Relaxed structures from a DFT study of N on O's site in amorphous Ga-Zn oxide (Ga:Zn = 1:5)

They can include metastable forms and reference structures, such as a clean host or a free molecule. Learned potentials proposed many of the starting structures, and made any amorphous part.

A periodic cell (Ga12NO77Zn60, charge +1), relaxed in r2SCAN:
150
Lattice="12.3414 0 0 0 12.3414 0 0 0 12.3414" pbc="T T T"
Zn 6.332 2.62 0.254
Zn 3.113 10.264 0.331
Ga 0.209 11.733 0.28
Zn 2.829 2.825 0.537
O 0.877 3.828 0.473
O 4.851 3.769 0.705
Zn 6.235 11.039 0.719
O 4.376 11.714 0.707
O 8.101 2.242 0.823
Zn 12.007 8.341 0.788
Zn 8.932 7.919 0.921
Ga 1.531 5.488 0.99
O 9.423 11.945 1.032
Zn 9.228 3.826 1.293
O 0.161 6.614 1.397
O 2.659 8.696 1.398
O 12.319 10.232 1.406
O 12.312 0.741 1.486
Ga 6.081 7.562 1.63
O 7.711 6.749 1.76
N 6.064 9.453 1.888
Ga 8.362 0.809 1.975
Zn 0.274 2.745 2.038
O 10.28 8.643 1.96
Zn 10.411 10.611 2.046
Zn 4.489 4.924 2.215
O 2.404 2.359 2.292
O 10.966 3.76 2.396
O 6.912 12.134 2.448
O 2.564 5.277 2.507
Zn 1.425 9.772 2.623
Zn 11.529 5.604 2.715
Zn 4.181 11.738 2.664
O 4.901 6.821 2.825
Zn 1.613 0.706 2.861
O 4.961 9.842 2.898
O 8.247 4.002 3.129
Zn 3.666 8.304 3.148
Zn 11.118 0.609 3.173
Zn 7.265 10.233 3.244
O 2.296 11.387 3.3
Zn 8.205 5.935 3.427
O 9.236 1.276 3.555
O 4.464 0.861 3.815
Zn 3.68 2.59 3.826
Ga 10.065 8.201 3.797
O 0.211 1.622 3.879
Zn 9.812 3.135 3.921
O 4.978 4.079 3.878
O 10.094 6.337 3.88
O 10.41 11.297 3.898
O 8.399 8.875 4.082
O 2.194 8.942 4.248
Zn 6.242 0.627 4.338
Ga 2.208 5.246 4.342
Zn 6.791 3.631 4.363
O 0.433 5.838 4.437
Zn 5.139 5.994 4.702
O 11.483 8.724 4.778
Zn 0.78 7.751 4.926
O 7.014 5.824 4.979
O 2.343 3.541 5.098
O 6.992 11.191 5.067
Zn 8.966 12.179 5.099
Zn 2.317 10.85 5.224
Zn 0.442 2.821 5.288
O 3.374 6.321 5.285
O 6.589 2.13 5.527
O 10.859 3.379 5.509
Zn 11.021 5.405 5.503
Zn 11.267 10.513 5.48
Zn 8.002 9.592 5.826
Zn 5.276 10.59 5.864
O 5.233 8.711 6.129
O 0.621 11.069 6.305
Zn 3.437 8.005 6.38
O 3.696 11.412 6.451
Ga 7.649 6.428 6.59
O 9.596 10.585 6.562
O 8.786 0.924 6.724
O 9.335 5.748 6.725
O 1.506 7.986 6.738
Zn 10.263 2.182 6.949
Zn 2.742 3.235 7.025
O 0.927 2.285 7.104
Ga 7.126 1.648 7.219
O 7.938 8.196 7.158
O 11.994 5.353 7.338
Zn 0.544 0.36 7.357
Zn 1.33 6.31 7.624
Zn 0.623 9.522 7.557
O 6.252 5.996 7.741
Zn 4.231 0.209 7.934
Zn 5.852 8.152 7.905
Zn 9.604 8.951 7.856
O 6.189 0.321 8.104
O 11.076 0.688 8.053
O 2.565 4.875 8.142
Zn 0.019 3.568 8.227
Ga 10.309 5.291 8.162
Zn 9.432 11.909 8.199
O 3.633 2.076 8.316
Zn 4.312 5.71 8.335
O 3.912 7.591 8.341
O 11.402 8.669 8.418
O 7.507 2.907 8.542
O 10.338 3.485 8.489
Zn 6.816 4.591 9.021
O 1.456 9.873 9.249
O 1.182 0.46 9.292
O 9.328 10.224 9.355
Zn 2.62 8.352 9.529
Zn 2.034 2.165 9.638
Zn 9.134 2.443 9.644
O 1.192 6.882 9.617
O 10.441 6.262 9.709
O 6.32 8.703 9.694
Zn 4.732 2.664 9.83
Ga 11.841 7.522 9.804
O 3.933 11.678 9.819
O 8.749 0.552 9.926
Zn 11.674 0.938 9.898
O 4.939 4.592 9.865
Zn 6.845 0.272 9.983
O 0.714 3.625 10.027
Ga 2.091 11.363 10.017
Zn 1.923 5.132 10.152
Zn 5.062 10.08 10.335
Zn 10.985 10.059 10.315
Zn 7.908 9.637 10.43
O 7.572 5.493 10.53
Zn 6.622 7.172 10.828
O 5.84 1.593 11.042
O 10.632 2.134 11.046
Ga 9.206 6.048 11.098
O 3.566 9.107 11.096
O 3.178 2.145 11.183
O 6.674 10.979 11.187
O 11.391 11.72 11.177
O 11.527 8.506 11.3
O 8.527 7.851 11.44
Zn 4.19 0.505 11.513
Zn 11.649 3.693 11.583
Zn 9.667 0.445 11.661
Zn 4.717 5.127 11.68
O 2.725 5.799 11.889
O 1.857 11.53 11.856
O 10.053 4.889 12.219
O 5.356 6.926 12.319
Zn 3.455 7.606 12.303

A periodic cell (Ga12NO77Zn60, charge +1), relaxed in HSE06:
150
Lattice="12.3414 0 0 0 12.3414 0 0 0 12.3414" pbc="T T T"
Zn 6.325 2.615 0.258
Zn 3.116 10.261 0.313
Ga 0.209 11.722 0.277
Zn 2.827 2.841 0.532
O 0.88 3.836 0.472
O 4.847 3.777 0.702
Zn 6.23 11.038 0.724
O 4.372 11.711 0.703
O 8.091 2.246 0.841
Zn 11.999 8.337 0.778
Zn 8.921 7.908 0.935
Ga 1.529 5.491 0.991
O 9.433 11.954 1.041
Zn 9.228 3.827 1.294
O 0.166 6.614 1.399
O 2.661 8.702 1.396
O 12.325 10.226 1.403
O 12.316 0.73 1.478
Ga 6.072 7.568 1.641
O 7.697 6.759 1.779
N 6.042 9.453 1.901
Ga 8.364 0.809 1.977
Zn 0.28 2.743 2.03
O 10.28 8.643 1.955
Zn 10.421 10.608 2.049
Zn 4.479 4.922 2.219
O 2.408 2.349 2.283
O 10.97 3.764 2.389
O 6.919 12.134 2.439
O 2.553 5.267 2.509
Zn 1.438 9.783 2.621
Zn 11.535 5.608 2.723
Zn 4.18 11.746 2.659
O 4.888 6.822 2.821
Zn 1.598 0.706 2.85
O 4.962 9.839 2.88
O 8.251 4.005 3.139
Zn 3.66 8.314 3.144
Zn 11.113 0.617 3.161
Zn 7.257 10.241 3.243
O 2.297 11.397 3.299
Zn 8.208 5.932 3.436
O 9.234 1.275 3.554
O 4.472 0.866 3.807
Zn 3.677 2.589 3.818
Ga 10.072 8.205 3.788
O 0.203 1.633 3.865
Zn 9.82 3.132 3.912
O 4.979 4.08 3.874
O 10.096 6.346 3.879
O 10.421 11.306 3.893
O 8.415 8.894 4.066
Ga 2.206 5.241 4.343
O 2.193 8.95 4.25
Zn 6.236 0.63 4.353
Zn 6.791 3.642 4.375
O 0.438 5.839 4.441
Zn 5.137 5.991 4.686
O 11.48 8.72 4.778
Zn 0.784 7.757 4.931
O 7.013 5.827 4.986
O 2.341 3.541 5.095
O 6.987 11.192 5.068
Zn 8.969 12.175 5.103
Zn 2.309 10.864 5.225
Zn 0.441 2.815 5.285
O 3.371 6.313 5.28
O 6.6 2.135 5.534
O 10.858 3.382 5.507
Zn 11.019 5.405 5.508
Zn 11.266 10.511 5.47
Zn 8.008 9.586 5.812
Zn 5.272 10.582 5.875
O 5.233 8.713 6.143
O 0.614 11.069 6.31
Zn 3.442 7.984 6.388
O 3.701 11.43 6.439
Ga 7.654 6.425 6.591
O 9.591 10.589 6.553
O 8.786 0.93 6.723
O 9.332 5.74 6.734
O 1.509 7.981 6.741
Zn 10.256 2.191 6.953
Zn 2.732 3.232 7.026
O 0.919 2.285 7.102
O 7.948 8.189 7.143
Ga 7.132 1.654 7.224
O 11.991 5.357 7.342
Zn 0.534 0.36 7.368
Zn 1.331 6.307 7.629
Zn 0.63 9.516 7.559
O 6.26 5.991 7.738
Zn 4.239 0.213 7.934
Zn 5.856 8.129 7.909
Zn 9.604 8.97 7.851
O 6.195 0.332 8.108
O 11.07 0.692 8.057
O 2.566 4.87 8.144
Zn 0.021 3.574 8.228
Ga 10.312 5.287 8.161
Zn 9.427 11.917 8.198
O 3.629 2.075 8.316
Zn 4.315 5.701 8.343
O 3.912 7.578 8.345
O 11.4 8.678 8.425
O 7.515 2.912 8.54
O 10.343 3.488 8.492
Zn 6.819 4.593 9.027
O 1.469 9.874 9.243
O 1.178 0.453 9.296
O 9.324 10.228 9.354
Zn 2.618 8.348 9.528
Zn 2.035 2.153 9.64
Zn 9.139 2.44 9.647
O 1.183 6.881 9.617
O 10.441 6.263 9.701
O 6.325 8.695 9.693
Zn 4.718 2.664 9.841
Ga 11.836 7.521 9.797
O 3.93 11.67 9.816
O 8.75 0.554 9.935
Zn 11.668 0.925 9.9
O 4.945 4.589 9.871
Zn 6.847 0.278 9.99
O 0.719 3.619 10.024
Ga 2.092 11.36 10.014
Zn 1.913 5.134 10.153
Zn 5.066 10.071 10.336
Zn 10.985 10.053 10.307
Zn 7.904 9.636 10.425
O 7.582 5.498 10.527
Zn 6.637 7.175 10.842
O 5.835 1.592 11.047
O 10.638 2.132 11.049
Ga 9.211 6.051 11.09
O 3.571 9.096 11.093
O 3.174 2.135 11.186
O 6.67 10.973 11.189
O 11.391 11.71 11.18
O 11.529 8.501 11.29
O 8.538 7.846 11.449
Zn 4.19 0.496 11.503
Zn 11.648 3.695 11.578
Zn 9.679 0.447 11.665
Zn 4.714 5.136 11.682
O 1.849 11.517 11.847
O 2.721 5.804 11.894
O 10.048 4.894 12.212
O 5.362 6.929 12.325
Zn 3.463 7.608 12.312

A periodic cell (Ga12NO77Zn60, net moment 1 μB), relaxed in r2SCAN:
150
Lattice="12.3414 0 0 0 12.3414 0 0 0 12.3414" pbc="T T T"
Zn 3.508 7.583 0.005
Zn 6.322 2.603 0.3
Zn 3.156 10.251 0.302
Ga 0.239 11.684 0.277
Zn 2.837 2.802 0.53
O 0.894 3.823 0.479
Zn 6.337 10.922 0.64
O 4.831 3.755 0.721
O 4.47 11.616 0.717
Zn 11.881 8.295 0.791
O 8.086 2.221 0.864
Ga 1.533 5.487 0.996
Zn 8.605 8.268 1.016
O 9.569 12.011 1.086
Zn 9.196 3.831 1.324
N 6.843 9.144 1.315
O 0.166 6.611 1.417
O 0.018 10.182 1.406
O 0.031 0.724 1.452
Ga 6.21 7.35 1.525
O 2.857 8.73 1.459
O 7.829 6.474 1.637
O 10.233 8.624 1.949
Ga 8.327 0.748 1.985
Zn 0.274 2.748 2.042
Zn 10.436 10.575 2.077
Zn 4.499 4.956 2.217
O 6.937 11.95 2.239
O 2.405 2.363 2.292
O 10.958 3.756 2.416
O 2.58 5.291 2.505
Zn 1.502 9.762 2.589
Zn 11.506 5.608 2.729
Zn 4.318 11.761 2.697
Zn 1.616 0.695 2.836
O 4.981 6.883 2.801
Zn 11.101 0.604 3.091
O 8.237 3.916 3.204
Zn 3.872 8.496 3.197
Zn 7.009 10.191 3.208
O 2.366 11.408 3.262
Zn 8.216 5.86 3.398
O 5.038 10.058 3.499
O 9.205 1.236 3.562
O 4.609 0.99 3.721
O 0.192 1.615 3.846
Zn 3.685 2.641 3.794
Ga 9.986 8.201 3.782
Zn 9.825 3.081 3.943
O 4.99 4.125 3.875
O 10.076 6.334 3.91
O 10.464 11.303 3.895
O 8.303 8.916 4.021
O 2.204 8.948 4.24
Ga 2.208 5.253 4.338
Zn 6.765 3.598 4.413
O 0.432 5.842 4.439
Zn 5.173 6.055 4.693
Zn 6.029 0.606 4.831
O 11.404 8.69 4.804
Zn 0.755 7.779 4.881
O 7.043 5.836 4.973
O 2.34 3.537 5.085
O 7.052 11.299 5.086
Zn 8.945 12.186 5.073
Zn 2.332 10.854 5.188
Zn 0.449 2.802 5.265
O 3.393 6.285 5.285
O 10.878 3.373 5.519
Zn 11.013 5.407 5.526
Zn 5.135 10.349 5.478
Zn 11.282 10.511 5.465
O 6.456 2.253 5.746
Zn 7.981 9.652 5.793
O 5.227 8.553 6.108
O 0.649 11.051 6.293
O 3.8 11.438 6.329
Zn 3.409 7.938 6.389
O 9.604 10.603 6.543
Ga 7.672 6.436 6.582
O 8.789 0.966 6.73
O 1.484 7.955 6.709
O 9.34 5.724 6.776
Zn 10.293 2.179 6.967
Zn 2.764 3.199 7.011
O 0.941 2.265 7.083
O 7.965 8.215 7.096
Zn 0.563 0.343 7.346
Ga 7.181 1.714 7.34
O 11.994 5.344 7.357
Zn 0.635 9.497 7.544
Zn 1.339 6.285 7.612
O 6.287 5.984 7.755
Zn 9.627 8.957 7.803
Zn 4.299 0.141 7.889
Zn 5.844 8.114 7.888
O 11.1 0.664 8.046
O 2.573 4.843 8.127
O 6.217 0.389 8.181
Zn 0.058 3.557 8.222
Ga 10.319 5.273 8.213
Zn 9.44 11.912 8.185
O 3.647 2.024 8.298
Zn 4.333 5.661 8.322
O 3.9 7.536 8.347
O 11.412 8.65 8.404
O 10.388 3.463 8.514
O 7.582 2.936 8.668
Zn 6.862 4.624 9.065
O 1.509 9.853 9.211
O 1.205 0.438 9.278
O 9.339 10.215 9.32
Zn 2.629 8.312 9.548
Zn 2.075 2.134 9.638
O 1.195 6.859 9.601
Zn 9.197 2.454 9.723
O 6.333 8.65 9.66
Zn 4.776 2.582 9.805
O 4.957 4.523 9.837
O 10.457 6.24 9.763
Ga 11.844 7.504 9.794
O 3.959 11.645 9.797
Zn 11.702 0.908 9.892
Zn 6.905 0.266 10.024
O 8.809 0.543 9.951
O 0.753 3.593 10.027
Ga 2.119 11.344 9.999
Zn 1.929 5.12 10.148
Zn 5.078 10.038 10.291
Zn 10.976 10.041 10.299
Zn 7.939 9.571 10.4
O 7.624 5.484 10.584
Zn 6.665 7.149 10.811
O 5.863 1.567 11.079
O 10.695 2.107 11.064
O 3.598 9.059 11.093
O 6.692 10.939 11.083
O 3.205 2.077 11.195
Ga 9.235 6.082 11.213
O 11.43 11.686 11.166
O 11.589 8.519 11.276
Zn 4.243 0.446 11.537
O 8.573 7.868 11.454
Zn 11.668 3.691 11.591
Zn 4.692 5.053 11.642
Zn 9.727 0.43 11.686
O 1.892 11.499 11.841
O 2.72 5.799 11.888
O 10.082 4.827 12.226
O 5.36 6.82 12.26

A periodic cell (Ga12NO77Zn60, net moment 1 μB), relaxed in HSE06:
150
Lattice="12.3414 0 0 0 12.3414 0 0 0 12.3414" pbc="T T T"
Zn 3.515 7.584 0.011
Zn 6.314 2.596 0.303
Zn 3.164 10.248 0.287
Ga 0.239 11.672 0.275
Zn 2.831 2.815 0.524
O 0.895 3.831 0.478
Zn 6.337 10.935 0.643
O 4.826 3.76 0.716
O 4.467 11.615 0.722
Zn 11.875 8.295 0.785
O 8.076 2.231 0.883
Ga 1.529 5.49 0.997
Zn 8.608 8.235 1.013
O 9.592 12.033 1.097
Zn 9.197 3.837 1.325
N 6.828 9.117 1.258
O 0.036 0.715 1.442
O 0.168 6.613 1.416
O 0.023 10.177 1.405
Ga 6.207 7.327 1.522
O 2.863 8.739 1.458
O 7.823 6.469 1.656
O 10.227 8.63 1.943
Ga 8.339 0.757 1.986
Zn 0.276 2.748 2.034
Zn 10.443 10.575 2.079
Zn 4.485 4.95 2.218
O 6.965 11.944 2.221
O 2.408 2.355 2.283
O 10.96 3.766 2.41
O 2.568 5.282 2.505
Zn 1.516 9.769 2.591
Zn 11.51 5.618 2.737
Zn 4.312 11.761 2.706
Zn 1.602 0.696 2.823
O 4.977 6.883 2.792
Zn 11.095 0.607 3.078
O 8.24 3.918 3.22
Zn 3.879 8.512 3.191
Zn 7.011 10.241 3.243
O 2.36 11.418 3.265
Zn 8.223 5.854 3.418
O 5.046 10.065 3.502
O 9.205 1.239 3.563
O 4.618 0.993 3.719
O 0.181 1.627 3.829
Zn 3.683 2.638 3.784
Ga 9.987 8.213 3.774
Zn 9.834 3.082 3.935
O 4.991 4.124 3.87
O 10.077 6.351 3.913
O 10.466 11.313 3.892
O 8.31 8.939 4.003
O 2.212 8.954 4.245
Ga 2.206 5.248 4.338
Zn 6.761 3.602 4.423
O 0.437 5.845 4.44
Zn 5.17 6.049 4.676
O 11.407 8.698 4.787
Zn 5.991 0.617 4.886
Zn 0.759 7.787 4.882
O 7.039 5.841 4.983
O 2.337 3.535 5.081
O 7.043 11.315 5.118
Zn 8.938 12.194 5.078
Zn 2.328 10.868 5.19
Zn 0.448 2.795 5.261
O 3.391 6.274 5.279
O 10.879 3.377 5.518
Zn 11.012 5.407 5.529
Zn 5.132 10.341 5.483
Zn 11.28 10.513 5.455
O 6.458 2.265 5.767
Zn 7.989 9.648 5.785
O 5.223 8.555 6.122
O 0.644 11.05 6.298
O 3.811 11.461 6.314
Zn 3.411 7.918 6.391
O 9.603 10.606 6.538
Ga 7.674 6.434 6.586
O 8.788 0.976 6.734
O 1.483 7.95 6.71
O 9.336 5.718 6.782
Zn 10.291 2.187 6.972
Zn 2.753 3.194 7.011
O 0.933 2.263 7.08
O 7.975 8.209 7.085
Zn 0.555 0.341 7.356
Ga 7.188 1.721 7.351
O 11.992 5.346 7.357
Zn 0.642 9.491 7.546
Zn 1.337 6.284 7.617
O 6.293 5.979 7.753
Zn 9.625 8.977 7.804
Zn 4.305 0.143 7.894
Zn 5.842 8.093 7.891
O 11.095 0.666 8.049
O 2.57 4.839 8.125
O 6.222 0.401 8.185
Zn 0.064 3.564 8.222
Ga 10.323 5.267 8.207
Zn 9.436 11.918 8.186
O 3.642 2.022 8.299
Zn 4.332 5.652 8.324
O 3.894 7.521 8.348
O 11.41 8.663 8.416
O 10.396 3.465 8.517
O 7.593 2.942 8.669
Zn 6.857 4.622 9.07
O 1.524 9.854 9.204
O 1.203 0.429 9.282
O 9.333 10.219 9.323
Zn 2.627 8.307 9.547
Zn 2.076 2.121 9.642
O 1.186 6.858 9.602
Zn 9.205 2.451 9.726
O 6.333 8.641 9.659
Zn 4.763 2.577 9.814
O 4.955 4.516 9.838
O 10.46 6.235 9.751
Ga 11.839 7.502 9.79
O 3.955 11.637 9.797
Zn 11.699 0.894 9.892
Zn 6.907 0.268 10.03
O 8.81 0.547 9.961
O 0.76 3.588 10.024
Ga 2.12 11.339 9.998
Zn 1.919 5.122 10.146
Zn 5.081 10.03 10.292
Zn 10.977 10.034 10.292
Zn 7.931 9.568 10.394
O 7.629 5.479 10.58
Zn 6.679 7.147 10.818
O 5.858 1.564 11.084
O 10.705 2.104 11.063
O 3.603 9.047 11.091
O 6.686 10.935 11.082
O 3.202 2.065 11.198
Ga 9.239 6.076 11.194
O 11.432 11.675 11.168
O 11.584 8.509 11.271
O 8.581 7.853 11.446
Zn 4.243 0.436 11.531
Zn 11.668 3.692 11.585
Zn 4.685 5.055 11.639
Zn 9.744 0.435 11.689
O 1.884 11.482 11.834
O 2.713 5.804 11.892
O 10.078 4.829 12.214
O 5.363 6.811 12.258

A periodic cell (Ga12NO77Zn60, charge -1), relaxed in r2SCAN:
150
Lattice="12.3414 0 0 0 12.3414 0 0 0 12.3414" pbc="T T T"
Zn 3.528 7.598 0.016
Zn 6.358 2.624 0.274
Zn 3.147 10.267 0.321
Ga 0.217 11.69 0.297
Zn 2.87 2.822 0.534
O 0.908 3.832 0.46
O 4.857 3.767 0.716
Zn 6.33 10.951 0.735
O 8.138 2.261 0.808
Zn 11.851 8.288 0.807
O 4.454 11.642 0.751
Ga 1.555 5.49 0.989
Zn 8.588 8.332 0.991
O 9.451 11.968 1.051
Zn 9.215 3.879 1.314
O 0.191 6.617 1.417
N 6.901 9.242 1.409
O 12.309 10.188 1.406
O 12.335 0.732 1.469
Ga 6.23 7.491 1.537
O 2.838 8.738 1.462
O 7.81 6.512 1.62
Ga 8.338 0.811 1.973
Zn 0.285 2.737 2.02
O 10.228 8.611 1.972
Zn 10.366 10.573 2.068
Zn 4.542 5.002 2.198
O 2.405 2.383 2.288
O 10.992 3.752 2.401
O 6.826 12.238 2.39
O 2.608 5.297 2.495
Zn 1.441 9.722 2.59
Zn 11.543 5.598 2.721
Zn 4.2 11.727 2.729
O 4.994 6.917 2.795
Zn 1.643 0.721 2.864
Zn 11.133 0.579 3.143
O 8.27 3.955 3.158
Zn 3.849 8.505 3.215
Zn 6.929 9.993 3.229
O 2.25 11.378 3.271
Zn 8.218 5.916 3.373
O 9.262 1.253 3.538
O 4.927 10.092 3.587
Zn 3.708 2.637 3.81
Ga 10.007 8.159 3.804
O 4.421 0.898 3.866
O 0.214 1.613 3.871
Zn 9.841 3.102 3.919
O 4.998 4.131 3.854
O 10.114 6.287 3.899
O 10.434 11.277 3.901
O 8.314 8.722 4.141
O 2.168 8.925 4.232
Zn 6.23 0.586 4.301
Ga 2.246 5.262 4.332
Zn 6.794 3.642 4.378
O 0.463 5.823 4.441
Zn 5.194 6.086 4.673
O 11.428 8.668 4.811
Zn 0.767 7.751 4.91
O 7.057 5.803 4.973
O 7.08 11.202 5.016
Zn 8.922 12.147 5.044
O 2.355 3.552 5.095
Zn 2.31 10.818 5.192
Zn 0.462 2.823 5.268
O 3.419 6.307 5.285
O 6.593 2.115 5.506
O 10.88 3.369 5.513
Zn 11.023 5.399 5.516
Zn 5.144 10.432 5.532
Zn 11.257 10.476 5.48
Zn 7.983 9.605 5.817
O 5.262 8.594 6.143
O 0.615 11.043 6.303
Zn 3.449 7.968 6.408
O 3.699 11.313 6.448
Ga 7.673 6.438 6.581
O 9.607 10.558 6.581
O 8.806 0.91 6.705
O 1.517 7.96 6.73
O 9.355 5.746 6.765
Zn 10.279 2.163 6.942
Zn 2.761 3.203 7.018
O 0.943 2.261 7.085
Ga 7.152 1.653 7.193
O 7.949 8.195 7.17
Zn 0.559 0.337 7.348
O 12.013 5.337 7.346
Zn 1.357 6.285 7.618
Zn 0.64 9.5 7.556
O 6.29 5.965 7.745
Zn 4.267 0.129 7.877
Zn 5.872 8.141 7.923
Zn 9.612 8.942 7.856
O 11.095 0.671 8.049
O 6.192 0.385 8.124
O 2.595 4.848 8.134
Zn 0.049 3.545 8.221
Ga 10.333 5.284 8.197
Zn 9.446 11.891 8.181
O 3.64 2.022 8.299
Zn 4.357 5.67 8.324
O 3.923 7.543 8.367
O 11.415 8.638 8.404
O 7.563 2.914 8.514
O 10.378 3.468 8.486
Zn 6.88 4.591 9.043
O 1.505 9.854 9.23
O 1.195 0.434 9.289
O 9.328 10.215 9.363
Zn 2.072 2.126 9.65
Zn 9.169 2.437 9.638
O 1.212 6.86 9.606
Zn 2.644 8.323 9.552
O 6.336 8.672 9.706
Zn 4.767 2.593 9.797
O 4.978 4.526 9.842
O 10.495 6.225 9.758
Ga 11.863 7.51 9.797
O 3.955 11.665 9.827
O 8.79 0.553 9.925
Zn 11.69 0.903 9.897
Zn 6.881 0.272 9.971
O 0.758 3.596 10.018
Ga 2.119 11.345 10.018
Zn 1.946 5.118 10.151
Zn 5.087 10.059 10.348
Zn 10.948 10.039 10.353
O 7.648 5.477 10.55
Zn 7.917 9.62 10.481
Zn 6.703 7.16 10.845
O 10.675 2.12 11.038
O 5.878 1.595 11.054
O 3.587 9.08 11.108
O 6.67 11.011 11.119
O 3.212 2.08 11.199
Ga 9.254 6.09 11.196
O 11.4 11.702 11.189
O 11.612 8.518 11.284
O 8.615 7.863 11.426
Zn 4.277 0.457 11.548
Zn 11.667 3.693 11.579
Zn 4.734 5.084 11.644
Zn 9.688 0.463 11.681
O 2.742 5.805 11.884
O 1.867 11.502 11.859
O 10.113 4.855 12.223
O 5.376 6.848 12.277

A periodic cell (Ga12NO77Zn60, charge -1), relaxed in HSE06:
150
Lattice="12.3414 0 0 0 12.3414 0 0 0 12.3414" pbc="T T T"
Zn 3.532 7.601 0.022
Zn 6.352 2.619 0.276
Zn 3.152 10.267 0.308
Ga 0.215 11.676 0.293
Zn 2.872 2.836 0.53
O 0.91 3.838 0.459
O 4.853 3.773 0.71
Zn 6.332 10.953 0.737
O 8.13 2.27 0.823
Zn 11.842 8.285 0.802
O 4.452 11.639 0.751
Ga 1.552 5.493 0.99
Zn 8.581 8.316 1.003
O 9.46 11.979 1.059
Zn 9.217 3.882 1.312
O 0.194 6.617 1.417
N 6.893 9.236 1.409
O 12.311 10.182 1.404
O 12.338 0.72 1.46
Ga 6.226 7.49 1.541
O 2.841 8.747 1.461
O 7.798 6.512 1.633
Ga 8.341 0.816 1.973
Zn 0.29 2.735 2.012
O 10.225 8.614 1.973
Zn 10.371 10.571 2.074
Zn 4.534 5.001 2.199
O 2.409 2.371 2.279
O 10.995 3.758 2.392
O 6.832 12.246 2.38
O 2.597 5.287 2.496
Zn 1.453 9.732 2.589
Zn 11.549 5.602 2.731
Zn 4.205 11.729 2.734
O 4.985 6.92 2.789
Zn 1.629 0.719 2.851
Zn 11.127 0.586 3.13
O 8.275 3.96 3.17
Zn 3.847 8.518 3.213
Zn 6.925 9.987 3.23
O 2.253 11.386 3.269
Zn 8.222 5.913 3.383
O 9.261 1.254 3.535
O 4.93 10.095 3.592
Zn 3.706 2.635 3.802
O 5 4.132 3.849
Ga 10.012 8.16 3.802
O 4.43 0.903 3.863
O 0.206 1.624 3.853
Zn 9.849 3.101 3.909
O 10.117 6.294 3.902
O 10.444 11.286 3.9
O 8.324 8.727 4.134
O 2.167 8.931 4.235
Zn 6.232 0.589 4.304
Ga 2.245 5.258 4.333
Zn 6.793 3.651 4.388
O 0.469 5.823 4.445
Zn 5.19 6.083 4.657
O 11.428 8.667 4.807
Zn 0.771 7.755 4.915
O 7.051 5.807 4.979
O 7.084 11.207 5.018
Zn 8.923 12.145 5.047
O 2.355 3.551 5.091
Zn 2.305 10.829 5.192
Zn 0.462 2.816 5.264
O 3.416 6.301 5.281
O 6.605 2.12 5.51
O 10.881 3.369 5.512
Zn 11.018 5.395 5.521
Zn 5.143 10.431 5.537
Zn 11.257 10.475 5.473
Zn 7.99 9.6 5.809
O 5.259 8.602 6.155
O 0.61 11.043 6.308
Zn 3.453 7.952 6.414
O 3.701 11.328 6.439
Ga 7.675 6.434 6.582
O 9.605 10.56 6.576
O 8.808 0.916 6.706
O 1.516 7.956 6.735
O 9.344 5.725 6.772
Zn 10.274 2.171 6.946
Zn 2.752 3.2 7.019
O 0.936 2.263 7.082
Ga 7.157 1.657 7.195
O 7.96 8.185 7.159
Zn 0.552 0.337 7.358
O 12.006 5.342 7.352
Zn 1.354 6.282 7.624
Zn 0.65 9.497 7.559
O 6.293 5.963 7.741
Zn 4.275 0.133 7.875
Zn 5.875 8.122 7.924
Zn 9.61 8.959 7.857
O 6.197 0.395 8.125
O 11.092 0.673 8.053
O 2.594 4.845 8.133
Zn 0.051 3.552 8.221
Ga 10.331 5.277 8.196
Zn 9.443 11.898 8.179
O 3.636 2.022 8.3
Zn 4.356 5.664 8.329
O 3.919 7.532 8.371
O 11.415 8.659 8.423
O 7.569 2.919 8.511
O 10.383 3.469 8.492
Zn 6.877 4.592 9.045
O 1.515 9.856 9.229
O 1.194 0.427 9.294
O 9.325 10.22 9.366
Zn 9.172 2.434 9.642
O 1.201 6.856 9.607
Zn 2.64 8.319 9.553
Zn 2.074 2.114 9.654
O 10.481 6.236 9.741
O 6.341 8.669 9.704
Zn 4.755 2.593 9.806
O 4.978 4.523 9.845
Ga 11.857 7.507 9.794
O 3.951 11.658 9.827
O 8.79 0.556 9.933
Zn 11.686 0.89 9.899
Zn 6.882 0.278 9.975
O 0.763 3.59 10.016
Ga 2.12 11.343 10.018
Zn 1.936 5.119 10.15
Zn 10.963 10.03 10.33
Zn 5.09 10.052 10.347
O 7.652 5.481 10.544
Zn 7.913 9.621 10.476
Zn 6.713 7.166 10.858
O 10.682 2.114 11.042
O 5.875 1.595 11.059
O 3.591 9.072 11.106
O 6.665 11.009 11.117
O 3.212 2.07 11.203
Ga 9.254 6.091 11.185
O 11.402 11.688 11.189
O 11.607 8.507 11.28
O 8.617 7.857 11.434
Zn 4.28 0.448 11.542
Zn 11.667 3.691 11.576
Zn 4.731 5.093 11.644
Zn 9.701 0.459 11.683
O 2.736 5.81 11.889
O 1.859 11.489 11.853
O 10.109 4.858 12.208
O 5.377 6.849 12.28
